Relaxed structures: CrSeI

Sheets with different numbers of (001) layers were taken from layered CrSeI, stacked as in the bulk. Indices refer to the conventional cell of the ordered crystal (Pmmn). Each sheet stands free in vacuum, and its atoms and in-plane lattice relaxed.

CrSeI (Pmmn), spin-polarized, relaxed in rVV10:
{"group": "Pmmn", "origin": 2, "cell": {"a": 3.828, "b": 5.043, "c": 8.636}, "sites": [["Cr", "2a", 0.25, 0.25, 0.8749], ["I", "2b", 0.25, 0.75, 0.3524], ["Se", "2b", 0.25, 0.75, 0.9281]]}

A sheet of CrSeI (Pmmn), 1 layer, spin-polarized, relaxed in r2SCAN+rVV10:
6
Lattice="3.7702 0 0 0 4.9868 0 0 0 19.0876" pbc="T T F"
I 0 2.493 6.522
Cr 1.885 2.493 8.476
Se 1.885 0 8.923
Se 0 2.493 10.164
Cr 0 0 10.611
I 1.885 0 12.566

A sheet of CrSeI (Pmmn), 1 layer, spin-polarized, relaxed in rVV10:
6
Lattice="3.8121 0 0 0 5.0287 0 0 0 19.0876" pbc="T T F"
I 0 2.514 6.476
Cr 1.906 2.514 8.451
Se 1.906 0 8.931
Se 0 2.514 10.156
Cr 0 0 10.637
I 1.906 0 12.611

A sheet of CrSeI (Pmmn), 2 layers, spin-polarized, relaxed in r2SCAN+rVV10:
12
Lattice="3.774 0 0 0 4.9905 0 0 0 27.7236" pbc="T T F"
I 0 2.495 6.473
Cr 1.887 2.495 8.427
Se 1.887 0 8.868
Se 0 2.495 10.116
Cr 0 0 10.554
I 1.887 0 12.504
I 0 2.495 15.22
Cr 1.887 2.495 17.17
Se 1.887 0 17.608
Se 0 2.495 18.856
Cr 0 0 19.297
I 1.887 0 21.25

A sheet of CrSeI (Pmmn), 2 layers, spin-polarized, relaxed in rVV10:
12
Lattice="3.8191 0 0 0 5.0353 0 0 0 27.7236" pbc="T T F"
I 0 2.518 6.461
Cr 1.91 2.518 8.433
Se 1.91 0 8.906
Se 0 2.518 10.139
Cr 0 0 10.608
I 1.91 0 12.574
I 0 2.518 15.149
Cr 1.91 2.518 17.116
Se 1.91 0 17.584
Se 0 2.518 18.817
Cr 0 0 19.29
I 1.91 0 21.262

A sheet of CrSeI (Pmmn), 3 layers, spin-polarized, relaxed in r2SCAN+rVV10:
18
Lattice="3.7771 0 0 0 4.9946 0 0 0 36.3597" pbc="T T F"
I 0 2.497 6.469
Cr 1.889 2.497 8.421
Se 1.889 0 8.861
Se 0 2.497 10.109
Cr 0 0 10.545
I 1.889 0 12.493
I 0 2.497 15.174
Cr 1.889 2.497 17.122
Se 1.889 0 17.552
Se 0 2.497 18.808
Cr 0 0 19.238
I 1.889 0 21.185
I 0 2.497 23.867
Cr 1.889 2.497 25.815
Se 1.889 0 26.251
Se 0 2.497 27.499
Cr 0 0 27.938
I 1.889 0 29.891

A sheet of CrSeI (Pmmn), 3 layers, spin-polarized, relaxed in rVV10:
18
Lattice="3.822 0 0 0 5.0378 0 0 0 36.3597" pbc="T T F"
I 0 2.519 6.461
Cr 1.911 2.519 8.433
Se 1.911 0 8.905
Se 0 2.519 10.138
Cr 0 0 10.606
I 1.911 0 12.572
I 0 2.519 15.132
Cr 1.911 2.519 17.098
Se 1.911 0 17.559
Se 0 2.519 18.801
Cr 0 0 19.262
I 1.911 0 21.227
I 0 2.519 23.788
Cr 1.911 2.519 25.754
Se 1.911 0 26.222
Se 0 2.519 27.455
Cr 0 0 27.927
I 1.911 0 29.898
